Relaxed crystal structures

Mn3N (P6322), relaxed in r2SCAN:
{"group": "P6_322", "cell": {"a": 4.899, "c": 4.545}, "sites": [["Mn", "6g", 0.3326, 0, 0], ["N", "2c", "1/3", "2/3", 0.25]]}

Mn3Cu (C2/m), relaxed in r2SCAN:
{"group": "C2/m", "cell": {"a": 8.757, "b": 3.029, "c": 4.357, "beta": 107.53}, "sites": [["Mn", "2a", 0, 0, 0], ["Mn", "4i", 0.2469, 0, 0.7339], ["Cu", "2d", 0, 0.5, 0.5]]}

TaMn3 (Fm-3m), relaxed in r2SCAN:
{"group": "Fm-3m", "cell": {"a": 6.201}, "sites": [["Ta", "4a", 0, 0, 0], ["Mn", "4b", 0.5, 0.5, 0.5], ["Mn", "8c", 0.25, 0.25, 0.25]]}
